Relaxed surfaces of CsIn3O5 (Pnma)

Miller indices refer to the conventional cell with roughly a = 10.2 Å, b = 3.4 Å, c = 16.6 Å. A slab's termination, or an adsorbate's site, needn't be the most stable one. Unless it was free, the lattice is the bulk crystal's, which may come from another functional.

A (101) slab with CO added as an adsorbate (1 C, 8 Cs, 24 In and 41 O atoms), relaxed in r2SCAN with the first 38 atoms held:
74
Lattice="6.716 0 0 0 19.4028 0 0 0 23.5474" pbc="T T F"
O 0.839 9.49 6.726
O 4.197 9.49 6.726
Cs 2.518 2.97 7.193
Cs 5.876 2.97 7.193
O 0.839 16.878 7.29
O 4.197 16.878 7.29
Cs 0.839 12.292 7.391
Cs 4.197 12.292 7.391
In 2.518 18.188 7.579
In 5.876 18.188 7.579
In 2.518 8.852 7.667
In 5.876 8.852 7.667
O 0.839 0.17 7.837
O 4.197 0.17 7.837
O 2.518 6.799 8.05
O 5.876 6.799 8.05
O 2.518 10.551 9.065
O 5.876 10.551 9.065
O 0.839 4.068 9.163
O 4.197 4.068 9.163
O 2.518 14.653 9.214
O 5.876 14.653 9.214
In 0.839 15.982 9.228
In 4.197 15.982 9.228
In 0.839 6.254 9.29
In 4.197 6.254 9.29
O 2.518 17.594 9.641
O 5.876 17.594 9.641
In 0.839 0.441 9.986
In 4.197 0.441 9.986
O 2.518 1.589 10.124
O 5.876 1.589 10.124
O 0.839 8.186 10.281
O 4.197 8.186 10.281
In 0.839 10.309 10.423
In 4.197 10.309 10.423
In 2.518 3.751 10.624
In 5.876 3.751 10.624
O 2.518 5.87 10.775
O 5.877 5.875 10.769
O 0.838 12.483 10.775
O 4.199 12.466 10.907
In 2.508 13.599 11.05
In 5.888 13.604 11.051
O 0.839 15.9 11.41
O 4.199 15.924 11.399
In 2.536 7.815 11.713
In 5.858 7.805 11.723
In 2.514 17.465 11.806
In 5.879 17.508 11.823
O 0.851 18.823 11.828
O 4.185 18.823 11.828
O 2.512 9.971 11.899
O 5.882 9.961 11.901
O 0.83 3.515 11.993
O 4.208 3.526 11.997
O 0.85 7.259 12.992
O 4.187 7.275 13
O 2.54 13.946 13.165
O 5.857 13.946 13.168
Cs 2.517 1.54 13.397
In 0.865 5.2 13.358
In 4.176 5.224 13.369
In 4.2 15.329 13.449
In 0.839 15.262 13.474
Cs 4.197 11.409 13.774
O 2.515 16.626 13.77
O 5.882 16.628 13.767
Cs 5.871 2.055 14.101
O 2.52 4.549 14.333
Cs 0.84 9.655 14.319
O 5.88 4.744 14.368
C 0.835 15.966 15.998
O 0.837 16.793 16.763

A (101) slab with CO added as an adsorbate (1 C, 8 Cs, 24 In and 41 O atoms), relaxed in r2SCAN with the first 38 atoms held:
74
Lattice="6.716 0 0 0 19.4028 0 0 0 23.5474" pbc="T T F"
O 0.839 9.49 6.726
O 4.197 9.49 6.726
Cs 2.518 2.97 7.193
Cs 5.876 2.97 7.193
O 0.839 16.878 7.29
O 4.197 16.878 7.29
Cs 0.839 12.292 7.391
Cs 4.197 12.292 7.391
In 2.518 18.188 7.579
In 5.876 18.188 7.579
In 2.518 8.852 7.667
In 5.876 8.852 7.667
O 0.839 0.17 7.837
O 4.197 0.17 7.837
O 2.518 6.799 8.05
O 5.876 6.799 8.05
O 2.518 10.551 9.065
O 5.876 10.551 9.065
O 0.839 4.068 9.163
O 4.197 4.068 9.163
O 2.518 14.653 9.214
O 5.876 14.653 9.214
In 0.839 15.982 9.228
In 4.197 15.982 9.228
In 0.839 6.254 9.29
In 4.197 6.254 9.29
O 2.518 17.594 9.641
O 5.876 17.594 9.641
In 0.839 0.441 9.986
In 4.197 0.441 9.986
O 2.518 1.589 10.124
O 5.876 1.589 10.124
O 0.839 8.186 10.281
O 4.197 8.186 10.281
In 0.839 10.309 10.423
In 4.197 10.309 10.423
In 2.518 3.751 10.624
In 5.876 3.751 10.624
O 2.516 5.877 10.776
O 5.881 5.871 10.784
O 4.195 12.484 10.765
O 0.841 12.468 10.902
In 2.53 13.604 11.051
In 5.865 13.598 11.05
O 0.841 15.927 11.401
O 4.197 15.903 11.402
In 2.506 7.813 11.725
In 5.888 7.825 11.71
In 2.519 17.511 11.824
In 5.874 17.464 11.804
O 0.826 18.824 11.829
O 4.21 18.822 11.826
O 2.523 9.962 11.896
O 5.872 9.972 11.894
O 0.851 3.514 11.993
O 4.185 3.519 11.994
O 0.829 7.272 13.006
O 4.212 7.266 12.989
O 2.505 13.949 13.167
O 5.89 13.951 13.163
In 0.811 5.208 13.342
Cs 5.873 1.523 13.391
In 4.222 5.208 13.352
In 0.841 15.329 13.455
In 4.196 15.288 13.458
Cs 0.838 11.418 13.782
O 2.527 16.623 13.767
O 5.868 16.621 13.77
Cs 2.514 2.091 14.179
O 5.877 4.545 14.323
O 2.514 4.781 14.368
Cs 4.182 9.651 14.372
C 1.089 8.21 15.357
O 0.169 7.796 15.872

A (101) slab (8 Cs, 24 In and 40 O atoms), relaxed in HSE06+D4 with the first 38 atoms held:
72
Lattice="6.716 0 0 0 19.4028 0 0 0 23.5474" pbc="T T F"
O 0.839 9.49 6.726
O 4.197 9.49 6.726
Cs 2.518 2.97 7.193
Cs 5.876 2.97 7.193
O 0.839 16.878 7.29
O 4.197 16.878 7.29
Cs 0.839 12.292 7.391
Cs 4.197 12.292 7.391
In 2.518 18.188 7.579
In 5.876 18.188 7.579
In 2.518 8.852 7.667
In 5.876 8.852 7.667
O 0.839 0.17 7.837
O 4.197 0.17 7.837
O 2.518 6.799 8.05
O 5.876 6.799 8.05
O 2.518 10.551 9.065
O 5.876 10.551 9.065
O 0.839 4.068 9.163
O 4.197 4.068 9.163
O 2.518 14.653 9.214
O 5.876 14.653 9.214
In 0.839 15.982 9.228
In 4.197 15.982 9.228
In 0.839 6.254 9.29
In 4.197 6.254 9.29
O 2.518 17.594 9.641
O 5.876 17.594 9.641
In 0.839 0.441 9.986
In 4.197 0.441 9.986
O 2.518 1.589 10.124
O 5.876 1.589 10.124
O 0.839 8.186 10.281
O 4.197 8.186 10.281
In 0.839 10.309 10.423
In 4.197 10.309 10.423
In 2.518 3.751 10.624
In 5.876 3.751 10.624
O 2.516 5.869 10.762
O 5.878 5.874 10.755
O 0.838 12.478 10.76
O 4.199 12.462 10.898
In 2.507 13.58 11.021
In 5.888 13.585 11.022
O 0.84 15.917 11.376
O 4.198 15.942 11.374
In 2.537 7.815 11.688
In 5.857 7.804 11.699
In 2.516 17.47 11.785
In 5.877 17.517 11.803
O 0.853 18.813 11.802
O 4.183 18.816 11.805
O 2.514 9.964 11.882
O 5.881 9.954 11.885
O 0.83 3.532 11.979
O 4.207 3.541 11.983
O 0.85 7.266 12.957
O 4.187 7.271 12.958
O 2.534 13.956 13.114
O 5.862 13.955 13.117
In 0.867 5.219 13.323
In 4.174 5.239 13.335
Cs 2.514 1.557 13.364
In 0.838 15.286 13.404
In 4.199 15.328 13.4
Cs 4.198 11.408 13.737
O 2.51 16.602 13.724
O 5.885 16.606 13.719
Cs 5.872 2.115 14.13
O 2.519 4.579 14.288
O 5.881 4.772 14.32
Cs 0.839 9.642 14.275

A (101) slab with CO added as an adsorbate (1 C, 8 Cs, 24 In and 41 O atoms), relaxed in HSE06+D4 with the first 38 atoms held:
74
Lattice="6.716 0 0 0 19.4028 0 0 0 23.5474" pbc="T T F"
O 0.839 9.49 6.726
O 4.197 9.49 6.726
Cs 2.518 2.97 7.193
Cs 5.876 2.97 7.193
O 0.839 16.878 7.29
O 4.197 16.878 7.29
Cs 0.839 12.292 7.391
Cs 4.197 12.292 7.391
In 2.518 18.188 7.579
In 5.876 18.188 7.579
In 2.518 8.852 7.667
In 5.876 8.852 7.667
O 0.839 0.17 7.837
O 4.197 0.17 7.837
O 2.518 6.799 8.05
O 5.876 6.799 8.05
O 2.518 10.551 9.065
O 5.876 10.551 9.065
O 0.839 4.068 9.163
O 4.197 4.068 9.163
O 2.518 14.653 9.214
O 5.876 14.653 9.214
In 0.839 15.982 9.228
In 4.197 15.982 9.228
In 0.839 6.254 9.29
In 4.197 6.254 9.29
O 2.518 17.594 9.641
O 5.876 17.594 9.641
In 0.839 0.441 9.986
In 4.197 0.441 9.986
O 2.518 1.589 10.124
O 5.876 1.589 10.124
O 0.839 8.186 10.281
O 4.197 8.186 10.281
In 0.839 10.309 10.423
In 4.197 10.309 10.423
In 2.518 3.751 10.624
In 5.876 3.751 10.624
O 2.516 5.869 10.76
O 5.878 5.875 10.753
O 0.838 12.473 10.759
O 4.198 12.457 10.885
In 2.508 13.573 11.014
In 5.887 13.577 11.014
O 0.84 15.926 11.38
O 4.198 15.951 11.37
In 2.537 7.813 11.688
In 5.857 7.803 11.698
In 2.514 17.472 11.785
In 5.878 17.519 11.803
O 0.852 18.819 11.806
O 4.182 18.821 11.806
O 2.514 9.963 11.883
O 5.881 9.953 11.886
O 0.83 3.534 11.98
O 4.207 3.544 11.983
O 0.85 7.263 12.957
O 4.187 7.27 12.959
O 2.539 13.953 13.102
O 5.855 13.952 13.105
In 0.867 5.217 13.327
In 4.175 5.238 13.339
Cs 2.518 1.556 13.36
In 0.838 15.261 13.405
In 4.199 15.33 13.387
Cs 4.197 11.412 13.734
O 2.513 16.604 13.723
O 5.882 16.608 13.719
Cs 5.873 2.113 14.122
O 2.519 4.58 14.293
O 5.881 4.768 14.324
Cs 0.838 9.644 14.271
C 0.833 15.985 15.977
O 0.833 16.807 16.741
